Relaxed structures: I-42d SiO2(101) on P63/mmc MoSe2(0001)

4 cells of SiO2(101) on 9 of MoSe2(0001), with [010] along [11-20]; the film is strained by +1.6% and −2.1% in the plane and +0.4% along its normal. The learned potential PET-MAD placed the film on the substrate, for up to three pairs of terminations. DFT then relaxed up to 6 Å on each side of the interface, with the rest of the substrate held and the rest of the film rigid, and the same atoms of each slab alone.

The strained slab of I-42d SiO2(101) alone (80 O and 40 Si atoms), relaxed in r2SCAN+rVV10:
120
Lattice="9.9299 0 0 -4.9649 8.5995 0 0 0 34.56" pbc="T T F"
O -0.594 7.037 7.161
O 4.374 7.036 7.161
Si 0.118 7.059 8.504
Si 5.084 7.058 8.505
O -3.508 6.126 8.77
O 1.457 6.126 8.77
O 3.65 1.661 8.859
O 8.615 1.661 8.859
Si 2.636 2.834 9.063
Si 7.601 2.834 9.063
O -4.238 8.529 9.103
O 0.727 8.529 9.103
O -1.764 4.265 9.173
O 3.201 4.265 9.173
O 1.127 2.514 9.301
O 6.092 2.514 9.3
Si 0.089 1.252 9.619
Si 5.054 1.252 9.619
Si -2.261 5.805 9.68
Si 2.704 5.805 9.68
O -0.933 6.68 9.787
O 4.032 6.68 9.787
O -0.272 1.351 11.185
O 4.693 1.351 11.185
O -2.797 5.546 11.2
O 2.168 5.546 11.2
Si 0.211 1.234 12.728
Si 5.176 1.234 12.728
Si -2.275 5.53 12.713
Si 2.69 5.53 12.713
O 1.435 0.19 12.813
O 6.4 0.19 12.813
O -1.062 4.465 12.83
O 3.903 4.465 12.83
O 0.769 2.655 13.234
O 5.734 2.655 13.234
O -1.714 6.955 13.234
O 3.251 6.955 13.234
O 3.913 0.825 13.645
O 8.878 0.825 13.645
O 1.431 5.125 13.645
O 6.396 5.125 13.645
Si 0.209 4.076 13.742
Si 5.174 4.076 13.742
Si -2.274 8.376 13.742
Si 2.691 8.376 13.742
O -0.294 3.986 15.271
O 4.671 3.986 15.271
O -2.777 8.286 15.271
O 2.188 8.286 15.271
Si 0.209 3.896 16.799
Si 5.173 3.896 16.799
Si -2.274 8.196 16.799
Si 2.691 8.196 16.799
O 1.43 2.847 16.897
O 6.395 2.847 16.897
O -1.053 7.146 16.897
O 3.912 7.146 16.897
O 3.251 1.016 17.31
O 8.216 1.016 17.31
O 0.769 5.316 17.31
O 5.734 5.316 17.31
O -1.052 3.486 17.722
O 3.913 3.486 17.722
O -3.534 7.786 17.722
O 1.43 7.786 17.722
Si 2.691 2.437 17.819
Si 7.656 2.437 17.819
Si 0.209 6.737 17.819
Si 5.174 6.737 17.819
O 2.188 2.348 19.347
O 7.153 2.348 19.347
O -0.294 6.647 19.347
O 4.671 6.647 19.347
Si 2.691 2.258 20.876
Si 7.656 2.258 20.876
Si 0.209 6.557 20.876
Si 5.173 6.557 20.876
O 3.912 1.208 20.974
O 8.877 1.208 20.974
O 1.43 5.508 20.974
O 6.395 5.508 20.974
O -1.714 3.678 21.387
O 3.251 3.678 21.387
O -4.196 7.977 21.387
O 0.769 7.977 21.387
O 1.431 1.848 21.799
O 6.396 1.848 21.799
O -1.052 6.148 21.799
O 3.913 6.148 21.799
Si 0.209 0.799 21.896
Si 5.174 0.799 21.896
Si -2.274 5.098 21.896
Si 2.691 5.098 21.896
O -0.287 0.771 23.429
O 4.678 0.771 23.429
O -2.761 4.994 23.447
O 2.204 4.994 23.447
Si 0.199 0.619 24.964
Si 5.164 0.619 24.964
Si -2.258 5.181 24.965
Si 2.707 5.181 24.965
O -3.483 8.287 25.049
O 1.482 8.287 25.049
O -1.161 3.971 25.238
O 3.804 3.971 25.238
O 0.799 2.147 25.4
O 5.764 2.147 25.4
O -1.632 6.551 25.372
O 3.333 6.551 25.372
Si 0.337 3.621 25.497
Si 5.302 3.621 25.497
O 3.9 0.392 25.901
O 8.865 0.392 25.901
O 1.385 4.731 25.855
O 6.35 4.731 25.855
Si -2.286 7.904 26.158
Si 2.679 7.904 26.158
O -2.794 7.649 27.582
O 2.171 7.649 27.582

The interface (36 Mo, 80 O, 72 Se and 40 Si atoms), relaxed in r2SCAN+rVV10:
228
Lattice="9.9299 0 0 -4.9649 8.5995 0 0 0 60.48" pbc="T T F"
Se 1.66 0.955 6.849
Se 4.97 0.955 6.849
Se 8.28 0.955 6.849
Se 0.005 3.822 6.849
Se 3.315 3.822 6.849
Se 6.625 3.822 6.849
Se -1.65 6.688 6.849
Se 1.66 6.688 6.849
Se 4.97 6.688 6.849
Mo 0.003 1.91 8.503
Mo 3.313 1.91 8.503
Mo 6.623 1.91 8.503
Mo -1.652 4.777 8.503
Mo 1.658 4.777 8.503
Mo 4.968 4.777 8.503
Mo -3.307 7.643 8.503
Mo 0.003 7.643 8.503
Mo 3.313 7.643 8.503
Se 1.657 0.954 10.152
Se 4.967 0.954 10.152
Se 8.277 0.954 10.152
Se 0.002 3.82 10.152
Se 3.312 3.82 10.152
Se 6.622 3.82 10.152
Se -1.653 6.687 10.152
Se 1.657 6.687 10.152
Se 4.967 6.687 10.152
Se 0 1.911 13.437
Se 3.31 1.911 13.437
Se 6.62 1.911 13.437
Se -1.655 4.777 13.437
Se 1.655 4.777 13.437
Se 4.965 4.777 13.437
Se -3.31 7.644 13.437
Se 0 7.644 13.437
Se 3.31 7.644 13.437
Mo 1.655 0.956 15.096
Mo 4.965 0.956 15.096
Mo 8.275 0.956 15.096
Mo 0 3.822 15.096
Mo 3.31 3.822 15.096
Mo 6.62 3.822 15.096
Mo -1.655 6.689 15.096
Mo 1.655 6.689 15.096
Mo 4.965 6.689 15.096
Se 0 1.911 16.756
Se 3.31 1.911 16.756
Se 6.62 1.911 16.756
Se -1.655 4.777 16.756
Se 1.655 4.777 16.756
Se 4.965 4.777 16.756
Se -3.31 7.644 16.756
Se 0 7.644 16.756
Se 3.31 7.644 16.756
Se 1.655 0.956 20
Se 4.965 0.956 20
Se 8.275 0.956 20
Se 0 3.822 20
Se 3.31 3.822 20
Se 6.62 3.822 20
Se -1.655 6.689 20
Se 1.655 6.689 20
Se 4.965 6.689 20
Mo 0 1.911 21.659
Mo 3.31 1.911 21.659
Mo 6.62 1.911 21.659
Mo -1.655 4.777 21.659
Mo 1.655 4.777 21.659
Mo 4.965 4.777 21.659
Mo -3.31 7.644 21.659
Mo 0 7.644 21.659
Mo 3.31 7.644 21.659
Se 1.655 0.956 23.319
Se 4.965 0.956 23.319
Se 8.275 0.956 23.319
Se 0 3.822 23.319
Se 3.31 3.822 23.319
Se 6.62 3.822 23.319
Se -1.655 6.689 23.319
Se 1.655 6.689 23.319
Se 4.965 6.689 23.319
Se 0.012 1.911 26.502
Se 3.326 1.911 26.513
Se 6.62 1.912 26.509
Se -1.644 4.77 26.521
Se 1.662 4.769 26.517
Se 4.975 4.77 26.509
Se -3.291 7.634 26.505
Se 0.006 7.639 26.521
Se 3.311 7.631 26.499
Mo 8.283 0.945 28.143
Mo 1.667 0.947 28.152
Mo 4.975 0.953 28.173
Mo 0.01 3.813 28.176
Mo 3.321 3.821 28.172
Mo 6.628 3.819 28.173
Mo -1.646 6.678 28.174
Mo 1.664 6.679 28.168
Mo 4.974 6.689 28.15
Se 0.005 1.883 29.799
Se 3.31 1.905 29.824
Se 6.644 1.899 29.817
Se -1.645 4.766 29.833
Se 1.665 4.772 29.827
Se 4.973 4.798 29.81
Se -3.306 7.641 29.816
Se 0.01 7.639 29.827
Se 3.322 7.642 29.812
O 5.153 3.172 32.206
O 0.181 3.475 32.293
Si 4.897 2.686 33.612
Si -0.098 2.8 33.614
O 8.299 2.257 34.007
O 0.77 1.409 34.109
O 3.365 2.254 34.108
O 5.736 1.312 34.188
Si 7.24 1.306 34.637
Si 2.238 1.331 34.654
O 5.331 3.712 34.894
O 0.256 3.733 34.98
O -2.272 8.453 35.112
O 2.79 8.452 35.097
O 2.001 2.289 36.398
O 7.01 2.288 36.388
Si 0.729 3.49 36.449
Si 5.719 3.477 36.395
O -0.568 6.722 36.447
O 4.402 6.704 36.455
Si -1.757 7.816 36.511
Si 3.231 7.814 36.516
O 1.248 4.832 37.171
O 6.208 4.813 37.151
O 3.772 0.491 37.348
O 4.495 2.948 37.319
O -3.043 7.279 37.311
O 1.914 7.304 37.284
O 8.757 0.485 37.362
O -0.453 2.949 37.412
Si 3.237 1.987 37.527
Si 8.216 1.98 37.541
Si 0.652 6.322 37.451
Si 5.622 6.302 37.456
O 2.543 2.178 38.959
O 7.508 2.178 38.959
O 0.061 6.478 38.959
O 5.026 6.478 38.959
Si 3.046 2.088 40.487
Si 8.011 2.088 40.487
Si 0.564 6.388 40.487
Si 5.529 6.388 40.487
O 4.268 1.038 40.585
O 9.232 1.038 40.585
O 1.785 5.338 40.585
O 6.75 5.338 40.585
O -1.358 3.508 40.998
O 3.606 3.508 40.998
O -3.841 7.808 40.998
O 1.124 7.808 40.998
O 1.786 1.678 41.41
O 6.751 1.678 41.41
O -0.697 5.978 41.41
O 4.268 5.978 41.41
Si 0.564 0.629 41.507
Si 5.529 0.629 41.507
Si -1.919 4.929 41.507
Si 3.046 4.929 41.507
O 0.061 0.539 43.035
O 5.026 0.539 43.035
O -2.422 4.839 43.035
O 2.543 4.839 43.035
Si 0.564 0.449 44.564
Si 5.529 0.449 44.564
Si -1.919 4.749 44.564
Si 3.046 4.749 44.564
O -0.697 3.7 44.662
O 4.268 3.7 44.662
O -3.18 7.999 44.662
O 1.785 7.999 44.662
O 1.124 1.869 45.075
O 6.089 1.869 45.075
O -1.358 6.169 45.075
O 3.606 6.169 45.075
O 4.268 0.04 45.487
O 9.233 0.04 45.487
O 1.786 4.34 45.487
O 6.751 4.34 45.487
Si 0.564 3.29 45.584
Si 5.529 3.29 45.584
Si -1.919 7.59 45.584
Si 3.046 7.59 45.584
O 0.061 3.2 47.112
O 5.026 3.2 47.112
O -2.422 7.5 47.112
O 2.543 7.5 47.112
Si 0.799 3.388 48.526
Si 5.764 3.388 48.526
Si -1.848 7.672 48.607
Si 3.117 7.672 48.607
O 2.081 2.459 48.721
O 7.046 2.459 48.721
O -0.584 6.695 48.719
O 4.381 6.695 48.719
O 1.283 4.897 48.754
O 6.248 4.897 48.754
O 3.744 0.548 48.869
O 8.709 0.548 48.869
Si 0.695 6.186 49.538
Si 5.66 6.186 49.538
Si 3.283 1.881 49.644
Si 8.248 1.881 49.644
O -3.068 7.271 49.622
O 1.897 7.271 49.622
O -0.373 3.044 49.712
O 4.592 3.044 49.712
O 0.062 5.608 50.938
O 5.027 5.608 50.938
O 2.881 1.512 51.128
O 7.846 1.512 51.128
Si 0.125 4.071 51.42
Si 5.09 4.071 51.42
O 1.64 3.684 51.534
O 6.605 3.684 51.534
O -0.968 3.426 52.339
O 3.997 3.426 52.339
Si 2.574 2.566 52.394
Si 7.539 2.566 52.394
O 1.99 2.075 53.71
O 6.955 2.075 53.71
